Relaxed structures from a DFT study of F on C's site at the Si core of the basal 30° Shockley partial in SiC (P63mc)

They can include metastable forms and reference structures, such as a clean host or a free molecule. Learned potentials proposed many of the starting structures, and made any amorphous part.

The defect in the dipole's cell (C447FSi448, charge +2, net moment 1 μB), relaxed in r2SCAN:
896
Lattice="19.1785 -20.1684 -0.681 18.2296 20.1684 0.7312 0 0 12.3107" pbc="T T T"
C 20.749 -0.312 0.035
Si 17.156 0.312 0.044
C 15.407 -0.329 0.097
Si 11.872 0.265 0.052
C 17.263 -17.957 0.177
Si 20.833 -17.335 0.188
C 20.885 -15.445 0.244
Si 19.106 -4.731 0.24
C 24.395 -2.911 0.232
C 19.065 -2.833 0.172
Si 15.497 -2.218 0.201
Si 20.828 -2.203 0.154
C 15.549 -15.432 0.271
Si 19.113 -14.811 0.252
C 19.139 -12.916 0.286
C 24.501 -12.934 0.315
Si 15.586 -12.283 0.318
Si 20.924 -12.297 0.29
C 15.593 -10.401 0.323
C 20.93 -10.405 0.306
Si 17.37 -9.772 0.303
Si 22.711 -9.778 0.329
C 17.363 -7.879 0.289
C 22.704 -7.876 0.328
Si 15.583 -7.258 0.302
Si 20.917 -7.255 0.292
C 15.566 -5.373 0.277
C 20.899 -5.359 0.254
Si 13.784 -4.753 0.315
Si 24.428 -4.784 0.3
C 13.748 -2.86 0.281
Si 10.251 -2.316 0.339
C 13.805 -12.898 0.355
C 10.258 -10.382 0.423
C 26.288 -10.414 0.39
Si 12.038 -9.765 0.372
C 12.034 -7.887 0.356
Si 10.253 -7.278 0.416
Si 26.283 -7.245 0.404
C 10.25 -5.409 0.422
C 26.272 -5.314 0.384
Si 26.196 -2.52 0.359
Si 28.072 -9.784 0.455
C 28.067 -7.866 0.481
Si 8.479 -4.78 0.495
Si 29.888 -4.705 0.541
C 8.487 -2.903 0.536
C 31.663 -5.349 0.592
C 29.915 -2.795 0.59
Si 4.996 -2.221 0.648
F 25.676 -0.857 0.562
Si 8.667 0.247 0.593
C 3.215 -2.843 0.662
Si 31.74 -2.189 0.674
C 5.07 -0.328 0.746
C 31.84 -0.291 0.802
Si 3.321 0.311 0.772
Si 35.412 0.322 0.821
Si 30.103 0.366 0.848
C 3.422 2.2 0.869
Si 7.05 2.783 0.938
Si 33.74 2.85 0.942
C 8.849 2.113 0.991
C 30.199 2.255 0.997
C 7.09 4.681 0.996
Si 5.303 5.331 0.963
Si 7.112 7.848 1.043
Si 28.497 3.006 1.117
Si 10.701 5.291 1.124
Si 32.02 5.385 1.054
C 10.692 7.207 1.126
C 28.493 4.849 1.153
Si 26.714 5.444 1.236
C 26.709 7.312 1.23
Si 12.474 7.847 1.208
Si 28.489 7.919 1.166
C 12.465 9.75 1.217
Si 24.925 10.409 1.226
C 24.927 12.287 1.222
Si 12.47 12.918 1.247
C 25.013 2.199 1.297
C 12.502 4.682 1.262
C 23.191 4.748 1.325
Si 16.08 5.349 1.333
Si 21.404 5.375 1.348
C 16.055 7.246 1.287
C 21.387 7.265 1.312
Si 17.828 7.878 1.307
Si 23.152 7.908 1.286
C 17.817 9.767 1.293
C 23.149 9.783 1.266
Si 14.248 10.387 1.262
Si 19.595 10.403 1.293
C 14.249 12.291 1.28
C 19.6 12.295 1.298
Si 17.824 12.916 1.306
Si 23.156 12.914 1.269
C 17.846 14.806 1.335
C 23.171 14.795 1.299
Si 16.076 15.438 1.333
Si 21.407 15.433 1.334
C 14.348 2.189 1.43
C 19.719 2.215 1.439
Si 12.528 2.784 1.359
Si 17.923 2.838 1.437
Si 23.218 2.864 1.374
C 17.872 4.726 1.365
C 16.121 17.335 1.388
Si 17.916 17.964 1.408
C 17.991 19.859 1.484
C 18.077 -0.322 1.589
C 23.328 -0.326 1.598
Si 14.459 0.299 1.609
Si 19.822 0.321 1.554
C 19.926 -17.961 1.711
Si 18.165 -17.329 1.726
C 16.402 -2.845 1.74
C 21.721 -2.841 1.725
Si 18.156 -2.212 1.699
Si 23.479 -2.234 1.738
C 12.67 -0.351 1.7
Si 24.994 0.356 1.692
C 18.212 -15.441 1.784
Si 16.448 -14.803 1.811
Si 21.792 -14.821 1.793
C 16.47 -12.912 1.847
C 21.817 -12.922 1.827
Si 18.252 -12.291 1.83
C 18.259 -10.403 1.84
Si 20.038 -9.774 1.842
C 14.696 -7.877 1.849
C 20.031 -7.876 1.833
Si 18.247 -7.255 1.823
C 18.229 -5.366 1.79
Si 16.443 -4.739 1.799
Si 21.769 -4.74 1.797
Si 12.832 -2.232 1.812
Si 12.927 -12.265 1.906
Si 23.606 -12.305 1.852
C 12.928 -10.392 1.902
C 23.608 -10.407 1.875
Si 14.704 -9.766 1.865
Si 25.392 -9.78 1.921
C 25.385 -7.865 1.933
Si 12.914 -7.261 1.884
Si 23.589 -7.265 1.88
C 12.896 -5.376 1.87
C 23.567 -5.372 1.851
Si 11.115 -4.753 1.945
C 27.206 -2.809 1.902
Si 9.364 -9.765 1.971
C 9.361 -7.892 1.961
Si 7.588 -7.269 2.021
Si 28.972 -7.25 2.039
C 7.597 -5.396 2.045
Si 27.2 -4.734 1.96
C 11.07 -2.829 1.953
C 28.981 -5.341 2.055
Si 5.837 -4.746 2.104
Si 7.665 -2.257 2.117
Si 29.044 -2.172 2.132
Si 32.577 -4.724 2.153
C 5.874 -2.854 2.162
C 32.618 -2.823 2.211
Si 2.343 -2.208 2.211
C 7.826 -0.367 2.196
Si 27.568 0.55 2.248
Si 34.425 -2.201 2.253
C 2.412 -0.314 2.288
C 34.502 -0.305 2.345
Si 0.661 0.318 2.307
Si 6.024 0.286 2.276
C 29.203 -0.284 2.372
Si 32.748 0.334 2.369
C 6.124 2.172 2.444
Si 4.342 2.816 2.426
C 32.84 2.221 2.473
Si 31.099 2.873 2.536
C 4.393 4.708 2.486
Si 9.783 2.724 2.622
C 9.794 4.642 2.627
C 31.125 4.756 2.597
Si 8.002 5.302 2.56
C 8.009 7.215 2.587
C 27.616 2.355 2.659
Si 29.376 5.435 2.68
C 29.378 7.305 2.697
Si 9.794 7.839 2.656
C 9.788 9.748 2.683
Si 11.572 10.381 2.748
Si 25.862 2.926 2.815
C 25.825 4.789 2.786
Si 13.398 5.326 2.803
Si 24.052 5.405 2.846
C 13.378 7.229 2.763
C 24.044 7.285 2.82
Si 15.156 7.864 2.813
Si 20.493 7.888 2.849
Si 25.816 7.917 2.774
C 15.143 9.759 2.808
C 20.485 9.773 2.83
C 25.814 9.785 2.756
Si 16.924 10.395 2.829
Si 22.26 10.409 2.809
C 11.572 12.291 2.773
C 16.928 12.292 2.841
C 22.265 12.295 2.81
Si 15.15 12.914 2.829
Si 20.492 12.918 2.838
C 11.612 2.135 2.901
C 22.366 2.224 2.943
C 15.196 4.712 2.873
C 20.533 4.736 2.9
Si 18.746 5.363 2.896
C 18.724 7.256 2.853
C 15.171 14.809 2.857
C 20.512 14.804 2.867
Si 18.745 15.437 2.883
C 18.787 17.331 2.938
C 17.047 2.205 2.985
Si 15.244 2.823 2.958
Si 20.577 2.851 2.965
C 15.414 -0.334 3.141
C 20.701 -0.319 3.128
C 26.067 -0.259 3.09
Si 17.158 0.311 3.102
Si 22.429 0.332 3.105
Si 20.808 -2.209 3.241
C 17.264 -17.958 3.254
Si 20.834 -17.336 3.264
C 15.551 -15.433 3.348
C 20.885 -15.446 3.321
Si 19.113 -14.811 3.329
C 20.892 -5.363 3.341
Si 19.1 -4.735 3.322
C 13.748 -2.865 3.337
C 19.051 -2.838 3.257
C 24.446 -2.811 3.299
Si 15.496 -2.222 3.267
Si 26.228 -2.157 3.349
Si 11.798 0.255 3.301
C 13.807 -12.899 3.432
C 19.139 -12.917 3.364
C 24.499 -12.931 3.393
Si 15.587 -12.284 3.394
Si 20.924 -12.297 3.368
C 15.592 -10.401 3.397
C 20.929 -10.405 3.384
Si 12.037 -9.767 3.448
Si 17.37 -9.772 3.38
Si 22.711 -9.78 3.41
C 12.034 -7.888 3.433
C 17.363 -7.879 3.366
C 22.701 -7.879 3.413
Si 15.583 -7.259 3.379
Si 20.914 -7.257 3.375
C 15.566 -5.374 3.352
Si 13.785 -4.755 3.388
Si 24.472 -4.723 3.381
C 10.256 -10.383 3.501
C 26.288 -10.414 3.469
Si 28.072 -9.785 3.533
Si 10.253 -7.28 3.484
Si 26.281 -7.247 3.488
C 10.249 -5.411 3.492
C 26.275 -5.336 3.469
C 28.067 -7.869 3.559
Si 8.476 -4.786 3.584
Si 29.894 -4.713 3.625
C 8.476 -2.914 3.646
Si 10.231 -2.314 3.6
C 31.668 -5.352 3.671
C 3.215 -2.843 3.733
C 29.925 -2.804 3.678
Si 4.997 -2.22 3.717
Si 31.744 -2.19 3.757
C 5.079 -0.327 3.79
Si 3.325 0.31 3.83
Si 8.595 0.262 3.842
C 31.834 -0.293 3.894
Si 35.414 0.322 3.898
Si 30.088 0.362 3.932
C 3.424 2.199 3.944
Si 7.036 2.798 4.023
Si 33.741 2.849 4.018
Si 5.3 5.335 4.042
C 8.814 2.137 4.087
C 30.203 2.242 4.075
C 7.083 4.691 4.076
Si 32.023 5.383 4.129
Si 7.112 7.848 4.122
C 10.222 -0.505 4.163
Si 28.486 2.932 4.184
C 28.482 4.799 4.225
Si 10.703 5.291 4.199
C 10.693 7.207 4.203
Si 28.487 7.918 4.242
C 12.508 4.686 4.334
Si 26.712 5.424 4.308
C 26.709 7.298 4.302
Si 12.475 7.846 4.286
C 12.466 9.749 4.296
C 23.149 9.781 4.342
Si 14.249 10.386 4.34
Si 24.924 10.41 4.302
C 24.927 12.288 4.298
Si 12.473 12.915 4.326
Si 23.156 12.915 4.344
C 25.005 2.266 4.389
Si 12.541 2.794 4.431
C 17.869 4.725 4.443
C 23.185 4.756 4.403
Si 16.078 5.348 4.411
Si 21.403 5.379 4.426
C 16.054 7.245 4.365
C 21.386 7.268 4.39
Si 17.828 7.877 4.385
Si 23.153 7.905 4.362
C 17.817 9.766 4.371
Si 19.595 10.402 4.37
C 14.251 12.29 4.359
C 19.6 12.294 4.376
Si 17.825 12.916 4.384
C 17.847 14.806 4.413
C 23.171 14.796 4.372
Si 16.077 15.437 4.41
Si 21.407 15.434 4.409
C 14.365 2.191 4.503
C 19.712 2.214 4.521
Si 17.918 2.837 4.516
Si 23.222 2.876 4.458
C 16.122 17.334 4.466
Si 17.917 17.963 4.486
C 23.384 -0.294 4.643
Si 19.796 0.32 4.644
Si 25.119 0.386 4.569
C 17.992 19.858 4.563
C 18.049 -0.322 4.675
Si 14.545 0.298 4.673
C 19.929 -17.962 4.789
Si 18.166 -17.33 4.804
C 16.387 -2.843 4.821
C 21.738 -2.826 4.795
Si 18.144 -2.211 4.781
Si 23.504 -2.188 4.8
C 12.855 -0.366 4.758
C 18.213 -15.441 4.861
Si 16.448 -14.803 4.889
Si 21.788 -14.817 4.872
C 16.469 -12.911 4.925
C 21.816 -12.919 4.905
Si 18.252 -12.291 4.908
Si 23.605 -12.306 4.931
C 18.258 -10.403 4.918
Si 14.708 -9.773 4.942
Si 20.037 -9.775 4.921
C 14.706 -7.891 4.927
C 20.028 -7.877 4.913
Si 18.244 -7.255 4.902
C 12.93 -5.415 4.947
C 18.223 -5.366 4.87
C 23.581 -5.347 4.917
Si 16.436 -4.737 4.879
Si 21.78 -4.727 4.871
C 27.194 -2.746 4.935
Si 12.878 -2.259 4.886
Si 12.926 -12.267 4.981
C 12.928 -10.392 4.979
C 23.608 -10.408 4.954
Si 9.365 -9.76 5.048
Si 25.392 -9.779 5.001
C 9.364 -7.884 5.038
C 25.384 -7.865 5.013
Si 12.931 -7.281 4.961
Si 23.594 -7.249 4.953
Si 11.155 -4.833 5.019
Si 27.187 -4.686 5.007
C 11.171 -3.005 5.023
Si 7.587 -7.27 5.099
Si 28.966 -7.241 5.115
C 7.589 -5.4 5.125
C 28.971 -5.329 5.131
Si 5.827 -4.752 5.182
Si 32.58 -4.727 5.231
C 5.842 -2.867 5.241
Si 7.602 -2.249 5.199
Si 29.022 -2.168 5.209
C 32.625 -2.827 5.289
Si 2.35 -2.209 5.289
Si 34.428 -2.202 5.33
C 7.615 -0.357 5.296
C 2.43 -0.314 5.364
C 34.511 -0.306 5.42
Si 0.669 0.316 5.384
Si 5.927 0.302 5.367
Si 32.764 0.334 5.438
C 29.162 -0.268 5.455
C 6.1 2.186 5.524
C 32.844 2.221 5.549
Si 4.332 2.827 5.506
Si 31.104 2.874 5.608
C 4.387 4.716 5.564
Si 8.004 5.303 5.637
Si 9.802 2.736 5.689
C 9.8 4.649 5.705
C 31.126 4.756 5.671
Si 29.375 5.428 5.743
C 8.01 7.215 5.666
Si 9.795 7.839 5.734
C 27.597 2.365 5.757
C 13.377 7.226 5.842
C 29.376 7.299 5.767
Si 25.817 7.918 5.847
C 9.788 9.747 5.762
C 25.816 9.787 5.831
Si 11.571 10.384 5.825
C 10.247 -0.513 5.902
Si 25.836 2.947 5.897
C 25.827 4.804 5.87
Si 13.396 5.323 5.885
Si 24.051 5.412 5.923
C 18.723 7.257 5.931
C 24.044 7.29 5.898
Si 15.155 7.863 5.892
Si 20.493 7.89 5.926
C 15.143 9.758 5.886
C 20.486 9.774 5.907
Si 16.925 10.394 5.907
Si 22.26 10.41 5.886
C 11.569 12.295 5.85
C 16.929 12.291 5.919
C 22.266 12.296 5.887
Si 15.151 12.913 5.907
Si 20.493 12.919 5.915
C 15.173 14.807 5.935
C 20.514 14.805 5.945
Si 27.62 0.557 5.978
C 11.643 2.153 5.961
C 22.367 2.231 6.02
Si 15.241 2.822 6.039
Si 20.58 2.852 6.042
C 15.195 4.712 5.954
C 20.533 4.738 5.977
Si 18.747 5.364 5.973
Si 18.746 15.437 5.961
C 18.79 17.332 6.016
C 26.003 -0.279 6.121
C 17.045 2.206 6.069
C 20.72 -0.314 6.195
Si 11.873 0.265 6.208
Si 17.156 0.312 6.206
Si 22.458 0.34 6.157
C 17.264 -17.958 6.332
Si 20.833 -17.335 6.343
C 19.058 -2.835 6.329
Si 20.819 -2.204 6.312
C 15.407 -0.329 6.256
C 15.55 -15.433 6.425
C 20.884 -15.446 6.399
Si 19.113 -14.811 6.407
C 19.139 -12.916 6.442
Si 20.925 -12.296 6.446
C 17.362 -7.879 6.446
C 15.565 -5.373 6.434
C 20.898 -5.358 6.414
Si 19.104 -4.732 6.397
C 13.748 -2.86 6.437
C 24.441 -2.803 6.371
Si 15.496 -2.218 6.359
Si 26.218 -2.161 6.401
C 13.805 -12.899 6.508
C 24.502 -12.934 6.471
Si 15.587 -12.284 6.472
C 15.592 -10.401 6.478
C 20.931 -10.403 6.462
C 26.288 -10.413 6.547
Si 12.038 -9.765 6.527
Si 17.369 -9.772 6.459
Si 22.712 -9.775 6.486
C 12.034 -7.886 6.511
C 22.704 -7.87 6.485
Si 15.583 -7.258 6.458
Si 20.916 -7.252 6.45
C 26.278 -5.311 6.535
Si 13.783 -4.753 6.471
Si 24.472 -4.71 6.454
Si 10.252 -2.316 6.495
C 10.258 -10.381 6.576
Si 28.071 -9.781 6.61
C 28.066 -7.863 6.637
Si 10.253 -7.278 6.571
Si 26.283 -7.231 6.56
C 10.25 -5.409 6.577
C 31.667 -5.351 6.748
Si 8.479 -4.78 6.651
Si 29.893 -4.71 6.697
C 8.487 -2.903 6.691
C 29.928 -2.802 6.748
Si 8.667 0.247 6.748
C 3.215 -2.843 6.817
Si 4.995 -2.221 6.803
Si 31.748 -2.195 6.83
C 5.069 -0.328 6.902
Si 3.321 0.311 6.928
C 31.867 -0.297 6.962
Si 35.413 0.322 6.976
Si 30.152 0.365 7.014
C 3.421 2.2 7.025
C 8.849 2.113 7.146
Si 7.05 2.783 7.093
Si 33.741 2.849 7.096
Si 5.304 5.33 7.119
C 30.207 2.251 7.151
C 7.091 4.68 7.152
Si 32.022 5.384 7.206
Si 7.113 7.849 7.199
Si 28.5 2.983 7.272
C 28.489 4.83 7.3
Si 10.701 5.291 7.28
C 10.692 7.207 7.282
Si 28.49 7.921 7.316
C 12.502 4.682 7.418
Si 26.715 5.447 7.381
C 16.055 7.246 7.442
C 26.712 7.313 7.379
Si 12.474 7.848 7.364
Si 23.152 7.908 7.439
C 12.465 9.751 7.374
C 17.818 9.767 7.449
C 23.149 9.783 7.419
Si 14.249 10.387 7.418
Si 19.595 10.403 7.448
Si 24.925 10.409 7.38
C 14.25 12.29 7.436
C 24.927 12.287 7.376
Si 12.472 12.917 7.403
Si 23.156 12.914 7.423
C 25.003 2.268 7.464
Si 12.528 2.784 7.515
Si 23.222 2.88 7.535
C 17.872 4.726 7.521
C 23.186 4.761 7.48
Si 16.08 5.349 7.489
Si 21.403 5.381 7.503
C 21.385 7.27 7.467
Si 17.828 7.878 7.463
C 19.6 12.295 7.454
Si 17.825 12.916 7.462
C 17.846 14.806 7.491
C 23.171 14.795 7.454
Si 16.076 15.438 7.489
Si 21.407 15.433 7.49
C 16.121 17.335 7.545
Si 25.075 0.378 7.615
C 14.348 2.189 7.586
C 19.72 2.216 7.599
Si 17.924 2.838 7.594
Si 17.916 17.964 7.565
C 17.991 19.859 7.64
C 23.368 -0.297 7.72
Si 19.832 0.324 7.723
C 18.084 -0.321 7.755
Si 14.459 0.299 7.766
C 19.926 -17.961 7.867
Si 18.165 -17.329 7.882
C 18.212 -15.441 7.939
Si 21.792 -14.82 7.948
C 18.229 -5.364 7.947
Si 21.781 -4.724 7.946
C 16.404 -2.844 7.898
C 21.74 -2.824 7.871
Si 18.16 -2.21 7.858
Si 23.503 -2.188 7.872
C 12.671 -0.35 7.856
Si 16.447 -14.802 7.966
C 16.469 -12.912 8.002
C 21.818 -12.921 7.982
Si 18.252 -12.291 7.986
Si 23.606 -12.305 8.007
C 18.259 -10.403 7.996
C 23.609 -10.406 8.029
Si 14.704 -9.766 8.02
Si 20.037 -9.773 7.998
C 14.696 -7.877 8.005
C 20.03 -7.875 7.989
Si 12.914 -7.26 8.039
Si 18.247 -7.254 7.979
Si 23.595 -7.245 8.027
C 12.896 -5.375 8.025
C 23.582 -5.342 7.992
Si 16.443 -4.738 7.956
C 27.2 -2.734 8.011
Si 12.832 -2.232 7.968
Si 12.927 -12.263 8.058
C 12.929 -10.391 8.057
Si 9.365 -9.763 8.126
Si 25.392 -9.775 8.076
C 9.362 -7.891 8.115
C 25.386 -7.857 8.087
Si 11.115 -4.753 8.1
Si 27.189 -4.675 8.077
C 11.07 -2.828 8.109
Si 7.588 -7.269 8.176
Si 28.966 -7.236 8.192
C 7.597 -5.396 8.2
C 28.971 -5.322 8.208
Si 5.836 -4.746 8.259
Si 32.576 -4.724 8.31
C 5.874 -2.854 8.317
Si 7.665 -2.257 8.272
Si 29.036 -2.173 8.281
C 32.616 -2.823 8.372
Si 2.343 -2.208 8.367
Si 34.424 -2.201 8.411
C 7.825 -0.367 8.351
C 2.412 -0.314 8.443
Si 6.023 0.286 8.431
C 29.236 -0.281 8.527
C 34.507 -0.306 8.504
Si 0.661 0.318 8.463
Si 32.758 0.335 8.53
Si 27.631 0.566 8.6
C 6.124 2.172 8.599
C 32.843 2.222 8.629
Si 4.342 2.816 8.582
C 4.393 4.708 8.641
Si 31.104 2.879 8.694
C 31.125 4.76 8.749
Si 8.002 5.302 8.716
C 8.01 7.215 8.743
C 27.615 2.376 8.832
Si 9.783 2.724 8.777
C 9.794 4.642 8.783
Si 29.377 5.441 8.827
C 29.377 7.309 8.845
Si 9.794 7.841 8.811
C 9.788 9.75 8.839
C 25.835 4.827 8.936
C 13.378 7.229 8.919
Si 25.817 7.92 8.927
C 25.815 9.787 8.91
Si 11.57 10.385 8.903
C 11.567 12.297 8.928
Si 25.851 2.978 8.95
C 15.197 4.713 9.029
Si 13.399 5.327 8.959
Si 24.052 5.42 8.999
C 18.723 7.257 9.009
C 24.044 7.296 8.976
Si 15.156 7.865 8.969
Si 20.492 7.892 9.003
C 15.144 9.759 8.964
C 20.485 9.775 8.985
Si 16.925 10.395 8.985
Si 22.26 10.41 8.964
C 16.928 12.293 8.997
C 22.265 12.295 8.965
Si 15.15 12.914 8.984
Si 20.492 12.918 8.993
C 15.17 14.809 9.013
C 20.512 14.804 9.023
Si 18.745 15.437 9.039
C 26.071 -0.246 9.122
C 11.611 2.135 9.056
C 17.048 2.206 9.142
C 22.375 2.234 9.1
Si 15.244 2.824 9.114
Si 20.584 2.851 9.121
C 20.534 4.738 9.056
Si 18.747 5.363 9.051
C 18.787 17.331 9.094
C 15.417 -0.333 9.299
C 20.758 -0.308 9.294
Si 17.162 0.312 9.262
Si 22.514 0.346 9.261
C 17.264 -17.957 9.41
Si 20.834 -17.336 9.419
C 19.068 -2.831 9.411
C 24.451 -2.798 9.443
Si 15.498 -2.221 9.423
Si 20.833 -2.199 9.394
C 15.55 -15.432 9.504
C 20.885 -15.446 9.476
Si 19.113 -14.811 9.484
C 19.139 -12.916 9.519
C 24.5 -12.93 9.548
Si 15.587 -12.283 9.549
Si 20.924 -12.297 9.523
C 20.93 -10.405 9.538
Si 17.37 -9.771 9.535
C 17.363 -7.879 9.522
Si 15.583 -7.258 9.535
Si 20.916 -7.252 9.527
C 15.566 -5.373 9.508
C 20.899 -5.355 9.491
Si 13.785 -4.754 9.543
Si 19.107 -4.729 9.475
Si 24.474 -4.71 9.528
C 13.749 -2.864 9.493
Si 26.215 -2.126 9.466
Si 11.797 0.255 9.456
C 13.805 -12.897 9.586
C 15.593 -10.401 9.553
C 26.288 -10.412 9.623
Si 12.038 -9.765 9.603
Si 22.711 -9.779 9.56
C 12.034 -7.886 9.589
C 22.702 -7.878 9.556
Si 10.253 -7.279 9.64
Si 26.284 -7.233 9.635
C 10.249 -5.411 9.648
C 26.28 -5.309 9.608
C 10.257 -10.38 9.655
Si 28.071 -9.781 9.687
C 28.066 -7.862 9.713
Si 8.476 -4.786 9.74
C 31.661 -5.346 9.827
Si 29.886 -4.701 9.778
C 8.475 -2.914 9.802
C 29.904 -2.79 9.842
Si 10.231 -2.314 9.755
C 3.215 -2.843 9.889
Si 4.997 -2.22 9.873
Si 31.733 -2.187 9.916
C 5.079 -0.327 9.945
Si 3.325 0.31 9.985
Si 8.595 0.262 9.997
C 31.832 -0.289 10.053
Si 35.415 0.322 10.056
Si 30.093 0.381 10.118
C 3.424 2.199 10.099
C 8.813 2.137 10.242
C 30.203 2.26 10.231
Si 7.036 2.798 10.178
Si 33.741 2.851 10.176
C 7.083 4.691 10.231
Si 5.3 5.336 10.197
C 10.222 -0.505 10.318
Si 32.022 5.386 10.285
Si 7.112 7.849 10.276
Si 28.494 2.979 10.355
C 28.489 4.834 10.373
Si 10.703 5.292 10.354
C 10.693 7.207 10.358
Si 12.475 7.848 10.441
Si 28.489 7.923 10.397
C 25.011 2.357 10.505
C 12.507 4.686 10.489
Si 26.714 5.443 10.465
C 16.055 7.245 10.52
C 21.383 7.274 10.544
C 26.709 7.312 10.461
Si 17.828 7.878 10.54
Si 23.151 7.911 10.517
C 12.465 9.751 10.451
C 17.817 9.767 10.527
C 23.149 9.785 10.498
Si 14.248 10.388 10.496
Si 19.595 10.403 10.526
Si 24.925 10.411 10.457
C 14.248 12.292 10.514
C 19.6 12.295 10.532
C 24.928 12.289 10.453
Si 12.469 12.92 10.48
Si 17.825 12.916 10.54
Si 23.156 12.915 10.499
C 23.171 14.796 10.527
Si 25.303 0.529 10.641
Si 12.541 2.794 10.586
Si 23.226 2.901 10.602
C 17.871 4.725 10.599
C 23.182 4.776 10.557
Si 16.079 5.348 10.566
Si 21.402 5.387 10.58
C 17.846 14.806 10.569
Si 16.076 15.438 10.567
Si 21.407 15.434 10.565
C 16.122 17.335 10.623
Si 17.917 17.964 10.643
C 14.364 2.191 10.658
C 19.716 2.215 10.675
Si 17.921 2.836 10.671
C 17.992 19.859 10.72
C 18.064 -0.319 10.828
C 23.535 -0.271 10.844
Si 14.544 0.298 10.827
Si 19.82 0.321 10.796
C 19.929 -17.962 10.945
Si 18.152 -2.208 10.933
C 12.854 -0.365 10.913
Si 18.166 -17.33 10.96
C 18.213 -15.441 11.017
Si 16.447 -14.802 11.045
Si 21.789 -14.817 11.027
C 18.226 -5.363 11.023
Si 16.439 -4.736 11.033
Si 21.786 -4.724 11.021
C 16.393 -2.84 10.975
C 21.765 -2.812 10.95
Si 12.878 -2.259 11.041
Si 23.544 -2.185 10.957
C 16.469 -12.911 11.08
C 21.816 -12.919 11.06
Si 12.927 -12.263 11.137
Si 18.252 -12.291 11.063
Si 23.605 -12.305 11.085
C 12.929 -10.39 11.135
C 18.258 -10.403 11.073
C 23.609 -10.406 11.107
Si 14.709 -9.772 11.098
Si 20.037 -9.774 11.074
C 14.707 -7.89 11.082
C 20.03 -7.876 11.065
Si 12.931 -7.28 11.117
Si 18.246 -7.254 11.056
Si 23.59 -7.263 11.096
C 12.93 -5.415 11.102
C 23.575 -5.372 11.054
Si 27.182 -4.696 11.149
C 27.155 -2.699 11.119
Si 9.366 -9.76 11.205
Si 25.393 -9.778 11.153
C 9.365 -7.884 11.194
C 25.387 -7.862 11.163
Si 11.155 -4.833 11.174
C 11.171 -3.005 11.178
Si 7.587 -7.27 11.255
Si 28.963 -7.24 11.269
C 7.589 -5.401 11.28
C 28.964 -5.321 11.286
Si 5.827 -4.752 11.337
Si 32.576 -4.724 11.386
C 5.842 -2.868 11.396
C 32.619 -2.824 11.445
Si 2.35 -2.208 11.444
Si 7.602 -2.25 11.354
Si 29 -2.13 11.376
Si 34.424 -2.201 11.486
C 7.614 -0.357 11.451
C 2.431 -0.314 11.52
Si 0.669 0.317 11.54
Si 5.927 0.302 11.522
C 34.507 -0.305 11.577
C 29.098 -0.228 11.599
Si 32.758 0.337 11.601
C 6.1 2.186 11.679
C 32.842 2.224 11.707
Si 4.332 2.828 11.662
C 4.387 4.716 11.719
Si 9.802 2.737 11.844
Si 31.101 2.88 11.772
C 31.125 4.761 11.828
Si 8.004 5.303 11.792
C 8.01 7.215 11.82
C 27.617 2.459 11.904
C 9.8 4.649 11.86
Si 29.376 5.442 11.904
C 29.377 7.309 11.924
Si 9.795 7.839 11.888
C 9.788 9.749 11.916
Si 27.446 0.638 12.049
Si 25.854 2.975 12.033
C 25.819 4.826 12.035
Si 13.396 5.323 12.04
C 13.377 7.227 11.997
Si 15.155 7.864 12.047
Si 25.816 7.921 12.007
C 15.143 9.759 12.041
C 25.816 9.79 11.989
Si 11.569 10.385 11.98
Si 22.26 10.41 12.042
C 11.566 12.299 12.005
C 22.266 12.297 12.043
C 10.247 -0.513 12.057
C 11.642 2.153 12.116
C 15.195 4.712 12.109
C 20.535 4.737 12.132
Si 18.748 5.363 12.129
Si 24.047 5.422 12.08
C 18.724 7.256 12.087
C 24.041 7.297 12.055
Si 20.493 7.891 12.082
C 20.486 9.774 12.064
Si 16.924 10.395 12.062
C 16.928 12.292 12.074
Si 15.15 12.914 12.062
Si 20.493 12.919 12.071
C 15.17 14.809 12.09
C 20.514 14.805 12.1
Si 18.746 15.438 12.117
C 17.045 2.206 12.223
C 22.377 2.232 12.166
Si 15.24 2.823 12.194
Si 20.584 2.851 12.194
C 18.791 17.332 12.171
Si 22.5 0.343 12.306
